Relaxed structures from a DFT study of interstitial As in HfZrO4 (P21)

They can include metastable forms and reference structures, such as a clean host or a free molecule. Learned potentials proposed many of the starting structures, and made any amorphous part.

A periodic cell (AsHf16O64Zr16, charge +4, net moment 1 μB), relaxed in HSE06:
97
Lattice="-0.0046 0 10.5321 10.0993 0 5.2652 -0.0023 10.1551 5.266" pbc="T T T"
Zr 1.135 2.554 2.465
Zr 3.874 0.032 2.643
O 2.809 3.133 3.41
O 0.179 1.261 3.781
O 5.121 1.288 3.787
O 0.183 6.343 3.855
O 0.193 3.801 4.056
O 2.736 0.583 4.302
O 2.751 5.964 4.643
O 4.898 3.791 4.738
Hf 3.614 2.206 5.207
Hf 1.112 5.109 5.483
O 7.326 3.239 6.031
O 2.234 3.426 6.027
O 2.22 8.444 5.993
O 4.978 1.247 6.42
O 9.942 1.263 6.44
O 4.826 6.333 6.473
O 2.386 0.933 6.837
O 7.329 0.633 7.021
O 7.279 5.911 7.217
O 5.256 3.902 7.32
O 2.132 5.804 7.269
Zr 1.185 2.55 7.678
Zr 1.184 7.607 7.691
Zr 6.192 7.625 7.705
Zr 6.452 2.344 7.753
Zr 3.851 5.048 8.075
Zr 8.913 5.116 8.105
O 2.876 8.327 8.547
O 2.837 3.179 8.622
O 7.899 8.375 8.605
O 7.848 3.409 8.727
O 0.168 1.243 9.052
O 5.116 1.348 9.07
O 0.163 6.36 9.132
O 5.131 6.389 9.061
O 5.251 8.956 9.189
O 0.153 3.788 9.307
O 0.148 8.866 9.27
O 2.706 0.543 9.523
O 7.806 0.877 9.606
O 7.928 5.844 9.837
O 2.779 5.806 9.986
O 4.64 4.061 10.12
Hf 3.922 7.774 10.244
Hf 3.587 2.113 10.338
Hf 8.969 2.524 10.34
Hf 8.901 7.62 10.335
Hf 6.254 0.014 10.615
Hf 1.131 10.06 10.649
Hf 6.27 10.138 10.596
Hf 0.853 5.122 10.668
Hf 6.435 4.982 10.831
O 2.293 3.534 11.196
O 7.221 8.348 11.202
O 2.218 8.366 11.233
O 7.293 3.226 11.262
As 3.569 4.929 11.309
O 4.791 6.318 11.586
O 9.953 1.233 11.677
O 4.948 1.322 11.667
O 9.886 6.367 11.757
O 4.875 8.861 11.82
O 9.893 3.801 11.944
O 9.915 8.884 11.878
O 2.379 1.04 12.036
O 7.31 0.687 12.299
O 7.254 5.893 12.446
O 2.183 5.706 12.45
O 5.278 4.003 12.572
Zr 1.225 7.596 13.011
Zr 6.228 7.633 12.992
Zr 6.374 2.371 13.066
Zr 3.894 10.117 13.178
Zr 8.896 5.099 13.349
Zr 8.949 10.108 13.28
O 2.928 8.296 13.796
O 7.87 3.364 13.931
Zr 3.913 4.883 13.909
O 7.895 8.342 13.861
O 5.292 6.343 14.456
O 0.188 8.855 14.524
O 5.255 8.937 14.477
O 7.806 0.861 14.888
O 7.943 5.78 15.144
Hf 8.907 2.501 15.576
Hf 8.855 7.611 15.626
Hf 3.903 7.668 15.613
Hf 1.087 10.091 15.904
Hf 6.28 5.028 16.16
O 7.225 8.401 16.467
O 9.865 6.385 17.057
O 4.861 8.918 17.106
O 9.917 3.812 17.202
O 9.951 8.863 17.176
Zr 8.94 10.102 18.525

A periodic cell (AsHf16O64Zr16, charge +3), relaxed in HSE06:
97
Lattice="-0.0046 0 10.5321 10.0993 0 5.2652 -0.0023 10.1551 5.266" pbc="T T T"
O 2.038 0.339 1.935
As 1.052 1.658 2.446
O 0.292 6.059 3.64
O 0.082 1.064 3.775
O 5.245 1.287 3.91
O 0.149 3.722 4.221
O 2.771 0.821 4.467
O 2.841 5.679 4.46
O 7.92 0.738 4.589
Hf 3.884 2.573 5.115
Hf 6.207 0.041 5.435
Hf 1.171 5.077 5.602
O 2.13 8.221 5.904
O 2.214 3.275 6.013
O 7.295 3.322 6.066
O 9.963 1.215 6.46
O 4.832 1.286 6.492
O 4.837 6.34 6.48
O 4.886 3.811 6.677
O 2.169 0.684 7.177
O 7.179 0.73 7.194
O 2.186 5.825 7.208
O 7.215 5.891 7.168
Zr 1.187 2.486 7.745
Zr 1.172 7.655 7.73
Zr 6.191 7.661 7.709
Zr 6.166 2.522 7.76
Zr 8.704 4.989 8.063
Zr 3.893 5.091 8.061
Zr 3.932 10.147 8.126
O 2.837 3.291 8.639
O 7.869 8.345 8.634
O 2.881 8.351 8.619
O 7.866 3.242 8.669
O 0.152 6.304 8.996
O 0.156 1.174 9.092
O 5.257 6.362 9.122
O 5.186 1.276 9.151
O 0.172 3.742 9.324
O 5.213 3.816 9.329
O 0.159 8.799 9.342
O 5.228 8.922 9.305
O 7.856 0.694 9.817
O 7.91 5.819 9.825
O 2.876 5.877 9.767
O 2.807 0.755 9.857
Hf 3.872 7.625 10.339
Hf 8.868 2.474 10.41
Hf 3.817 2.573 10.391
Hf 8.838 7.6 10.381
Hf 1.166 5.113 10.456
Hf 6.159 0.001 10.704
Hf 6.222 5.072 10.687
Hf 1.181 10.079 10.721
O 2.204 8.345 11.248
O 7.278 3.301 11.284
O 2.229 3.44 11.274
O 7.252 8.412 11.285
O 9.915 1.231 11.696
O 9.875 6.343 11.693
O 4.891 6.385 11.741
O 4.777 1.28 11.801
O 4.941 3.829 11.936
O 4.85 8.915 11.921
O 9.877 8.867 11.909
O 9.943 3.786 12.017
O 2.315 5.771 12.388
O 7.184 0.72 12.45
O 7.181 5.812 12.459
Zr 6.237 2.527 13.009
Zr 1.169 7.579 12.955
Zr 6.185 7.661 12.971
Zr 1.449 4.154 13.233
Zr 8.853 5.049 13.301
Zr 8.728 9.969 13.321
Zr 3.85 10.152 13.343
Zr 4.183 5.142 13.35
O 3.103 3.314 13.849
O 7.926 3.216 13.902
O 7.881 8.249 13.9
O 2.843 8.338 13.889
O 5.313 6.405 14.454
O 0.143 8.721 14.543
O 5.35 3.838 14.593
O 5.202 8.895 14.575
O 7.949 5.748 15.118
Hf 8.898 2.547 15.628
Hf 3.852 7.589 15.626
Hf 8.904 7.571 15.66
Hf 1.15 9.983 15.795
Hf 6.254 5.083 15.998
O 7.216 8.372 16.509
O 10.057 6.384 16.865
O 9.909 3.915 17.225
O 4.806 8.889 17.184
O 9.904 8.869 17.227
Zr 8.861 10.122 18.572

A periodic cell (AsHf16O64Zr16, charge +2, net moment 1 μB), relaxed in HSE06:
97
Lattice="-0.0046 0 10.5321 10.0993 0 5.2652 -0.0023 10.1551 5.266" pbc="T T T"
O 2.216 0.829 1.866
Zr 1.169 2.578 2.489
Zr 3.866 0.03 2.757
O 2.869 3.25 3.364
O 0.22 1.291 3.838
O 5.221 1.261 3.833
O 0.169 6.364 3.887
O 0.208 3.833 4.067
O 2.875 0.703 4.545
O 7.906 0.753 4.516
O 2.84 5.852 4.61
Hf 3.865 2.488 5.135
Hf 1.181 0.003 5.431
Hf 6.257 0.003 5.422
Hf 1.151 5.091 5.469
O 2.209 3.308 5.99
O 7.247 3.262 5.967
O 2.2 8.397 6.001
O 4.893 1.248 6.458
O 9.935 1.301 6.473
O 4.849 6.335 6.475
O 4.88 3.789 6.695
O 7.264 0.71 7.154
O 2.198 0.761 7.161
O 2.178 5.813 7.246
O 7.157 5.748 7.258
Zr 1.188 2.55 7.727
Zr 6.295 2.526 7.705
Zr 1.178 7.643 7.73
Zr 6.212 7.594 7.762
Zr 3.896 5.02 7.98
Zr 8.941 0.03 8.054
Zr 8.88 5.093 8.128
O 7.995 3.227 8.601
O 2.91 3.252 8.595
O 7.928 8.325 8.605
O 2.861 8.377 8.622
O 5.242 1.205 9.058
O 0.191 1.28 9.117
O 5.081 6.325 9.134
O 0.093 6.394 9.116
O 5.411 3.7 9.254
O 0.133 3.82 9.31
O 0.185 8.907 9.306
O 5.266 8.902 9.297
O 2.859 0.717 9.771
O 7.937 0.72 9.818
O 7.885 5.831 9.845
O 2.579 5.944 9.93
Hf 3.985 2.385 10.223
Hf 3.89 7.769 10.344
Hf 8.96 2.528 10.361
Hf 8.927 7.64 10.363
Hf 1.17 0.017 10.699
Hf 6.282 4.994 10.708
Hf 0.753 5.163 10.7
As 3.428 4.825 11.036
O 2.179 3.405 11.156
O 7.238 8.358 11.241
O 7.321 3.283 11.251
O 2.206 8.397 11.285
O 4.904 1.242 11.691
O 9.938 1.283 11.741
O 4.79 6.354 11.706
O 9.902 6.37 11.757
O 4.875 8.882 11.911
O 9.921 8.912 11.931
O 9.936 3.826 11.953
O 5.06 3.771 12.129
O 7.255 0.682 12.425
O 7.191 5.827 12.449
O 2.022 5.739 12.465
Zr 6.299 2.464 13.046
Zr 1.164 7.634 13.021
Zr 6.233 7.63 12.995
Zr 8.869 5.087 13.294
Zr 3.848 10.109 13.282
Zr 3.898 5.047 13.573
O 7.916 3.284 13.886
O 2.871 8.308 13.88
O 7.894 8.369 13.876
O 5.273 6.357 14.431
O 0.191 8.902 14.582
O 5.225 8.875 14.576
O 5.203 3.8 14.702
O 7.932 5.801 15.116
Hf 8.898 2.508 15.613
Hf 8.871 7.688 15.606
Hf 3.884 7.648 15.66
Hf 6.249 5.08 15.994
Hf 6.256 10.11 15.952
O 7.195 8.311 16.519
O 9.737 6.422 17.077
O 9.857 3.83 17.207
O 4.859 8.874 17.217
O 9.92 8.905 17.19
Zr 8.938 10.147 18.579

A periodic cell (AsHf16O64Zr16, charge +1), relaxed in HSE06:
97
Lattice="-0.0046 0 10.5321 10.0993 0 5.2652 -0.0023 10.1551 5.266" pbc="T T T"
As 1.091 0.027 1.423
O 2.4 1.118 2.077
Zr 1.164 2.745 2.568
Zr 3.964 0.03 2.881
O 2.866 3.379 3.45
O 0.142 6.284 3.822
O 0.259 1.292 3.942
O 5.275 1.297 3.903
O 0.168 3.828 4.098
O 2.841 5.87 4.53
O 7.953 0.712 4.584
O 2.912 0.723 4.702
Hf 3.894 2.571 5.12
Hf 1.188 5.1 5.442
O 2.121 8.263 5.848
O 2.206 3.267 6.026
O 7.275 3.269 5.972
O 4.9 1.312 6.496
O 4.837 6.359 6.462
O 9.856 1.348 6.729
O 4.88 3.824 6.677
O 7.196 0.664 7.205
O 2.165 5.813 7.188
O 7.195 5.801 7.186
O 2.144 0.61 7.466
Zr 1.168 2.592 7.738
Zr 6.278 2.584 7.732
Zr 6.174 7.621 7.729
Zr 1.088 7.665 7.701
Zr 4.119 0.087 8.01
Zr 3.84 5.08 8.061
Zr 8.864 5.061 8.066
O 2.881 3.242 8.642
O 7.963 3.223 8.625
O 2.832 8.412 8.594
O 7.808 8.367 8.614
O 0.178 1.234 9.085
O 5.41 1.324 9.135
O 0.137 6.348 9.085
O 5.186 6.364 9.11
O 0.201 3.781 9.315
O 5.238 3.842 9.332
O 5.207 8.908 9.32
O 0.116 8.866 9.377
O 2.835 5.83 9.8
O 7.858 5.774 9.805
O 3.212 0.742 9.904
O 7.949 0.708 9.899
Hf 3.833 7.623 10.331
Hf 8.945 2.525 10.408
Hf 3.9 2.6 10.426
Hf 8.843 7.564 10.353
Hf 6.2 0.021 10.71
Hf 1.167 5.072 10.659
Hf 6.192 5.095 10.711
Hf 1.159 10.124 10.707
Hf 6.271 10.134 10.706
O 2.143 8.3 11.227
O 7.094 8.253 11.174
O 7.248 3.295 11.262
O 2.205 3.351 11.265
O 9.902 6.295 11.703
O 4.811 6.363 11.741
O 4.93 1.327 11.786
O 9.957 1.26 11.772
O 9.914 3.796 11.948
O 9.52 8.698 11.937
O 4.832 8.898 11.924
O 4.868 3.838 11.969
O 2.143 5.769 12.44
O 7.204 0.743 12.463
O 7.203 5.801 12.461
Zr 1.095 7.497 12.892
Zr 6.241 2.586 13.006
Zr 6.209 7.614 12.977
Zr 3.87 5.115 13.344
Zr 8.9 5.074 13.314
Zr 8.883 10.134 13.441
O 7.961 3.228 13.896
O 7.826 8.334 13.937
O 2.773 8.459 13.876
O 5.215 6.372 14.39
O 0.038 8.724 14.417
O 5.253 3.832 14.582
O 5.205 8.918 14.561
Hf 1.585 9.904 14.782
O 7.89 5.783 15.081
Hf 8.937 2.508 15.631
Hf 3.874 7.612 15.638
Hf 8.85 7.6 15.627
Hf 6.217 5.081 15.966
O 7.183 8.356 16.525
O 9.877 6.331 16.973
O 9.903 3.841 17.195
O 4.816 8.92 17.208
O 9.859 8.866 17.175
Zr 8.823 10.123 18.549

A periodic cell (AsHf16O64Zr16, net moment 1 μB), relaxed in HSE06:
97
Lattice="-0.0046 0 10.5321 10.0993 0 5.2652 -0.0023 10.1551 5.266" pbc="T T T"
O 2.037 0.412 2.11
Zr 1.148 2.519 2.503
O 2.882 3.238 3.271
O 5.231 1.264 3.837
O 0.193 1.332 3.88
O 0.172 6.418 3.908
O 0.206 3.875 4.055
O 2.879 0.743 4.575
O 2.887 5.804 4.592
Hf 3.869 2.539 5.115
Hf 6.261 0.022 5.404
Hf 1.173 0.059 5.437
Hf 1.177 5.141 5.448
O 2.18 3.305 5.945
O 2.164 8.316 5.923
O 7.277 3.311 5.972
O 4.887 1.271 6.427
O 9.853 1.335 6.526
O 4.841 6.356 6.495
O 4.878 3.816 6.717
O 7.244 0.733 7.144
O 2.164 0.755 7.193
O 2.167 5.8 7.233
O 7.159 5.767 7.257
Zr 1.164 2.605 7.712
Zr 6.287 2.562 7.695
Zr 1.208 7.729 7.695
Zr 6.21 7.602 7.779
Zr 8.924 0.059 8.046
Zr 3.864 5.053 8.054
Zr 8.892 5.136 8.134
Zr 3.867 10.131 8.083
O 2.919 3.161 8.531
O 7.998 3.244 8.58
O 2.924 8.288 8.613
O 7.93 8.371 8.611
O 5.317 1.139 8.978
O 5.166 6.302 9.15
O 0.097 6.522 9.089
O 0.215 1.362 9.151
O 5.351 3.707 9.307
O 0.201 3.942 9.325
O 5.245 8.876 9.32
O 0.19 8.975 9.298
O 2.973 0.423 9.742
O 7.942 0.728 9.832
O 2.721 5.891 9.843
O 7.896 5.827 9.853
Hf 3.99 2.174 10.127
Hf 8.95 2.584 10.366
Hf 3.856 7.624 10.379
Hf 8.936 7.67 10.376
Hf 6.211 5.01 10.74
Hf 0.794 5.403 10.7
Hf 1.213 0.1 10.751
As 2.828 4.148 11.034
O 2.167 2.322 11.181
O 7.304 3.262 11.241
O 2.19 8.442 11.245
O 7.249 8.39 11.233
O 4.906 1.268 11.708
O 4.815 6.337 11.747
O 9.92 1.35 11.766
O 9.928 6.418 11.76
O 9.922 3.885 11.936
O 4.896 8.86 11.888
O 9.901 8.95 11.909
O 5.204 3.931 12.239
O 7.253 0.689 12.437
O 7.257 5.883 12.435
O 2.039 5.992 12.51
Zr 6.227 7.622 12.986
Zr 1.151 7.718 13.042
Zr 6.312 2.516 13.076
Zr 3.851 10.052 13.201
Zr 8.943 0.057 13.349
Zr 8.907 5.162 13.298
Zr 3.861 5.106 13.386
O 2.938 8.244 13.814
O 7.966 3.334 13.885
O 7.894 8.404 13.869
O 5.276 6.344 14.404
O 5.262 8.85 14.568
O 0.193 8.986 14.607
O 5.2 3.811 14.715
O 7.9 0.839 15.05
O 7.946 5.847 15.128
Hf 8.967 2.615 15.628
Hf 3.886 7.635 15.623
Hf 8.857 7.768 15.599
Hf 6.227 5.105 15.985
Hf 6.267 10.11 15.961
O 7.181 8.323 16.528
O 9.686 6.536 17.134
O 9.969 3.909 17.184
O 4.856 8.886 17.214
O 9.895 8.993 17.175

A periodic cell (AsHf16O64Zr16, charge -1), relaxed in HSE06:
97
Lattice="-0.0046 0 10.5321 10.0993 0 5.2652 -0.0023 10.1551 5.266" pbc="T T T"
As 1.593 0.254 1.851
Zr 1.099 2.67 2.492
O 2.704 3.51 3.543
O 0.178 6.31 3.826
O 5.262 1.265 3.883
O 0.217 1.365 4.064
O 0.098 3.849 4.087
O 2.886 5.853 4.547
O 2.887 0.671 4.606
O 7.909 0.719 4.56
Hf 3.832 2.536 5.077
Hf 1.207 5.084 5.416
Hf 1.135 0.039 5.456
O 2.119 8.019 5.821
O 2.174 3.23 6.037
O 7.211 3.256 5.96
O 4.825 1.276 6.459
O 4.849 6.308 6.459
O 4.856 3.785 6.699
O 9.398 1.611 6.817
O 7.09 0.59 7.237
O 2.14 5.709 7.215
O 7.192 5.776 7.18
O 2.13 0.686 7.254
Zr 6.236 2.529 7.748
Zr 1.187 7.641 7.685
Zr 6.201 7.582 7.716
Zr 1.167 2.556 7.772
Zr 3.963 0.065 7.999
Zr 8.967 0.074 8.062
Zr 3.837 5.029 8.098
Zr 8.875 5.092 8.085
Zr 3.962 10.062 8.143
O 2.973 8.145 8.573
O 7.832 8.322 8.587
O 2.863 3.213 8.664
O 7.861 3.308 8.657
O 5.287 1.272 9.084
O 5.227 6.311 9.111
O 0.159 6.365 9.077
O 0.216 1.185 9.202
O 0.171 3.795 9.314
O 0.177 8.905 9.287
O 5.25 8.857 9.339
O 5.187 3.784 9.39
O 3.025 0.749 9.804
O 7.938 0.754 9.819
O 2.86 5.774 9.839
O 7.871 5.815 9.838
Hf 8.923 2.567 10.41
Hf 3.857 7.564 10.36
Hf 8.876 7.585 10.352
Hf 3.819 2.525 10.503
Hf 6.199 5.05 10.703
Hf 1.131 5.113 10.664
Hf 6.233 10.149 10.719
O 2.126 3.407 11.242
O 2.159 8.34 11.205
O 7.191 8.309 11.206
O 7.231 3.301 11.281
O 5.074 1.277 11.637
O 4.861 6.32 11.73
O 9.903 6.345 11.716
O 9.867 1.299 11.848
O 9.876 8.921 11.795
O 9.92 3.822 11.947
O 4.819 8.857 11.927
O 4.829 3.781 12.009
O 7.223 0.668 12.444
O 2.173 5.872 12.42
O 7.217 5.803 12.455
O 2.904 1.536 12.599
Zr 1.101 7.582 12.859
Zr 6.227 2.515 12.994
Zr 6.233 7.62 12.967
Zr 8.865 0.007 13.306
Zr 8.9 5.071 13.309
Zr 3.827 5.08 13.35
O 7.907 8.338 13.841
O 7.91 3.245 13.866
O 2.691 8.53 13.958
O 0.019 8.727 14.341
O 5.226 6.346 14.366
O 5.201 8.88 14.522
O 5.195 3.794 14.591
O 7.897 5.79 15.081
Hf 1.459 9.733 15.256
Hf 8.911 2.514 15.65
Hf 3.938 7.556 15.623
Hf 8.887 7.639 15.561
Hf 6.254 10.135 15.891
Hf 6.225 5.033 15.961
O 7.186 8.298 16.461
O 9.868 6.409 16.968
O 9.848 8.924 17.103
O 9.907 3.957 17.2
O 4.828 8.869 17.17

A periodic cell (AsHf16O64Zr16, charge -2, net moment 1 μB), relaxed in HSE06:
97
Lattice="-0.0046 0 10.5321 10.0993 0 5.2652 -0.0023 10.1551 5.266" pbc="T T T"
O 2.207 0.679 1.985
Zr 1.207 2.509 2.522
Zr 3.88 0.051 2.932
O 2.937 3.232 3.379
O 0.236 6.419 3.846
O 5.283 1.335 3.978
O 0.25 3.988 4.074
O 0.522 1.541 4.159
O 7.926 0.621 4.528
O 2.899 5.776 4.586
O 2.978 0.69 4.686
Hf 3.903 2.59 5.16
Hf 1.163 0.072 5.463
Hf 1.232 5.13 5.519
O 2.218 3.318 6.041
O 7.275 3.561 6.024
O 2.202 8.357 5.984
O 10.034 1.217 6.509
O 4.838 6.382 6.531
O 4.894 1.347 6.597
O 4.891 3.859 6.722
O 7.589 1.359 6.751
O 2.2 0.712 7.248
O 2.217 5.854 7.241
O 7.193 5.828 7.284
Zr 6.304 2.664 7.748
Zr 1.19 2.552 7.843
Zr 6.258 7.638 7.791
Zr 1.179 7.678 7.78
Zr 8.946 5.146 8.049
Zr 3.996 0.015 8.095
Zr 3.888 5.111 8.117
O 2.917 8.328 8.625
O 8.009 8.298 8.556
O 2.912 3.27 8.653
O 7.949 3.391 8.716
O 0.197 1.301 9.203
O 0.237 6.376 9.177
O 5.237 6.372 9.161
O 0.274 8.955 9.216
O 5.312 1.332 9.254
O 0.184 3.825 9.398
O 5.264 3.856 9.364
O 5.295 8.912 9.362
As 8.148 0.519 9.804
O 2.94 0.763 9.851
O 2.874 5.763 9.874
O 7.963 5.84 9.862
Hf 9.033 7.611 10.276
Hf 3.909 2.594 10.401
Hf 9.085 2.792 10.44
Hf 3.842 7.611 10.361
Hf 1.251 0.029 10.688
Hf 1.157 5.07 10.74
Hf 6.288 5.089 10.747
Hf 6.172 10.152 10.817
O 2.103 8.298 11.184
O 7.394 8.418 11.202
O 2.228 3.287 11.287
O 7.306 3.312 11.327
O 4.905 6.364 11.756
O 9.934 6.363 11.777
O 4.643 8.842 11.825
O 10.001 8.824 11.766
O 4.767 1.323 11.887
O 9.894 1.363 11.881
O 4.915 3.829 11.976
O 9.993 3.889 12.042
O 7.122 0.672 12.535
O 2.188 5.803 12.49
O 7.212 5.754 12.491
Zr 8.551 9.829 12.759
O 6.471 9.729 12.936
Zr 1.2 7.681 12.955
Zr 6.189 7.664 12.999
Zr 6.273 2.564 13.063
Zr 8.927 0.053 13.348
Zr 3.885 5.081 13.338
Zr 8.917 5.149 13.432
O 8.108 7.935 13.71
O 2.87 8.327 13.871
O 7.945 3.217 13.966
O 5.228 6.392 14.389
O 0.248 8.953 14.507
O 5.254 3.869 14.641
O 5.094 8.873 14.726
O 7.952 5.822 15.159
Hf 8.921 7.722 15.592
Hf 3.814 7.574 15.671
Hf 8.803 2.442 15.799
Hf 6.231 5.203 15.998
Hf 5.958 10.106 16.145
O 7.118 8.214 16.492
O 9.889 6.382 17.01
O 9.89 8.953 17.158
O 9.931 3.788 17.288
O 4.798 8.883 17.331

A periodic cell (AsHf16O64Zr16, charge -3), relaxed in HSE06:
97
Lattice="-0.0046 0 10.5321 10.0993 0 5.2652 -0.0023 10.1551 5.266" pbc="T T T"
O 2.215 0.695 1.975
Zr 1.21 2.531 2.514
Zr 3.883 0.047 2.917
O 2.943 3.245 3.377
O 0.226 6.422 3.852
O 5.274 1.337 3.964
O 0.231 3.99 4.075
O 0.6 1.591 4.163
O 7.932 0.61 4.538
O 2.889 5.794 4.587
O 2.972 0.667 4.677
Hf 3.89 2.574 5.159
Hf 1.1 0.07 5.45
Hf 1.219 5.128 5.513
O 2.221 3.327 6.041
O 7.276 3.568 6.025
O 2.191 8.36 5.977
O 10.027 1.238 6.535
O 4.827 6.384 6.531
O 4.896 1.343 6.578
O 7.58 1.37 6.746
O 4.894 3.854 6.732
O 2.205 0.719 7.24
O 2.212 5.835 7.241
O 7.181 5.824 7.293
Zr 6.301 2.65 7.76
Zr 1.184 7.67 7.767
Zr 6.252 7.65 7.776
Zr 1.184 2.564 7.852
Zr 3.971 0.022 8.075
Zr 3.89 5.11 8.116
Zr 8.938 5.15 8.056
O 8.008 8.3 8.547
O 2.955 8.303 8.592
O 2.924 3.273 8.651
O 7.949 3.378 8.714
O 0.196 1.307 9.232
O 5.271 1.337 9.221
O 0.229 6.365 9.173
O 5.241 6.371 9.159
O 0.389 8.893 9.21
O 5.298 8.916 9.343
O 0.184 3.828 9.397
O 5.267 3.855 9.374
As 8.288 0.38 9.926
O 2.919 0.763 9.852
O 2.87 5.763 9.874
O 7.961 5.837 9.865
Hf 9.02 7.624 10.287
Hf 3.9 2.592 10.4
Hf 9.081 2.74 10.432
Hf 3.834 7.616 10.35
Hf 1.231 0.038 10.704
Hf 1.144 5.089 10.738
Hf 6.287 5.09 10.746
Hf 6.174 10.139 10.803
O 2.109 8.278 11.192
O 7.342 8.361 11.171
O 2.223 3.297 11.277
O 7.303 3.294 11.318
O 4.899 6.365 11.754
O 9.932 6.372 11.773
O 4.629 8.842 11.813
O 9.969 8.847 11.791
O 4.785 1.33 11.862
O 9.933 1.399 11.954
O 4.911 3.834 11.981
O 9.984 3.894 12.034
O 7.205 5.739 12.495
O 2.181 5.788 12.495
O 7.112 0.676 12.557
Zr 8.523 9.877 12.82
O 6.465 9.725 12.892
Zr 1.208 7.674 12.968
Zr 6.187 7.667 12.984
Zr 6.269 2.562 13.057
Zr 8.931 0.059 13.343
Zr 3.888 5.086 13.347
Zr 8.913 5.149 13.437
O 8.109 7.938 13.697
O 2.874 8.334 13.876
O 7.944 3.212 13.969
O 5.225 6.398 14.391
O 0.242 8.957 14.529
O 5.25 3.871 14.652
O 5.105 8.879 14.702
O 7.947 5.829 15.155
Hf 8.928 7.768 15.585
Hf 3.824 7.595 15.672
Hf 8.799 2.444 15.806
Hf 6.235 5.208 16.002
Hf 5.992 10.133 16.083
O 7.101 8.181 16.481
O 9.88 6.39 17.014
O 9.933 8.935 17.215
O 9.926 3.804 17.282
O 4.808 8.902 17.295

A periodic cell (AsHf16O64Zr16, charge +5), relaxed in DD-RSH-CAM:
97
Lattice="-0.0046 0 10.5321 10.0993 0 5.2652 -0.0023 10.1551 5.266" pbc="T T T"
O 2.277 0.701 1.889
Zr 1.193 2.482 2.509
O 2.902 3.289 3.28
O 5.254 1.229 3.819
O 0.107 6.36 3.948
O 0.158 3.773 4.137
O 2.75 0.921 4.473
Hf 3.976 2.522 5.039
Hf 1.112 5.158 5.443
O 2.374 3.505 5.839
O 0.032 1.159 5.894
O 7.176 3.445 6.106
O 2.37 8.231 6.349
O 4.982 1.231 6.432
O 4.819 6.303 6.553
O 4.816 3.762 6.763
O 7.51 1.065 6.923
O 2.348 0.625 7.002
Zr 1.235 2.349 6.966
O 2.122 5.806 7.235
O 7.263 5.916 7.182
Zr 6.186 2.547 7.756
Zr 1.129 7.549 7.908
Zr 6.236 7.576 7.859
Zr 3.783 5.07 8.052
Zr 8.899 5.08 8.111
Zr 3.846 10.126 8.138
O 9.907 1.319 8.559
O 0.271 1.48 8.621
O 2.409 3.147 8.595
O 7.753 3.445 8.69
O 7.815 8.478 8.783
O 2.615 8.583 9.02
O 5.071 1.264 9.095
O 5.135 6.304 9.124
O 0.122 6.252 9.225
O 5.092 3.802 9.352
O 0.03 8.812 9.414
O 5.182 8.831 9.445
O 7.681 0.778 9.638
O 0.145 3.709 9.648
O 2.572 1.08 9.835
As 1.317 2.374 9.775
O 2.767 5.854 9.813
O 7.793 5.985 9.829
Hf 8.81 2.446 10.188
Hf 3.906 7.497 10.44
Hf 4.091 2.498 10.501
Hf 8.865 7.638 10.453
Hf 1.426 9.767 10.594
Hf 6.253 5.031 10.703
Hf 6.272 10.126 10.679
Hf 1.111 5.205 10.834
O 0.363 1.527 11.045
O 2.195 3.26 11.088
O 7.25 3.296 11.269
O 7.418 8.593 11.539
O 2.35 8.215 11.558
O 4.963 1.209 11.748
O 4.901 6.287 11.781
O 9.879 6.409 11.836
O 4.887 3.762 11.99
O 9.914 3.802 11.952
O 4.938 8.845 12.048
O 10.059 8.967 12.044
O 7.406 0.85 12.344
O 2.178 5.777 12.505
O 7.258 5.812 12.457
Zr 6.307 2.525 13.012
Zr 6.21 7.527 13.088
Zr 1.192 7.599 13.189
Zr 8.882 5.034 13.35
Zr 8.683 9.953 13.289
Zr 3.901 10.094 13.297
Zr 3.852 5.043 13.381
O 7.901 3.308 13.997
O 7.767 8.31 14.084
O 2.632 8.714 14.334
O 5.179 6.338 14.452
O 5.255 3.818 14.624
O 0.087 8.92 14.708
O 5.176 8.864 14.666
O 7.913 0.783 14.982
O 2.739 6.001 15.025
O 7.846 5.83 15.101
Hf 8.839 7.545 15.749
Hf 3.916 7.558 15.719
Hf 8.622 2.491 15.769
Hf 6.193 5.117 16.027
Hf 1.433 9.748 16.031
Hf 6.258 10.058 16.029
O 7.325 8.451 16.709
O 9.901 6.391 17.137
O 4.909 8.845 17.342
O 10.064 8.874 17.348
O 9.949 3.814 17.376
Zr 8.893 10.074 18.563
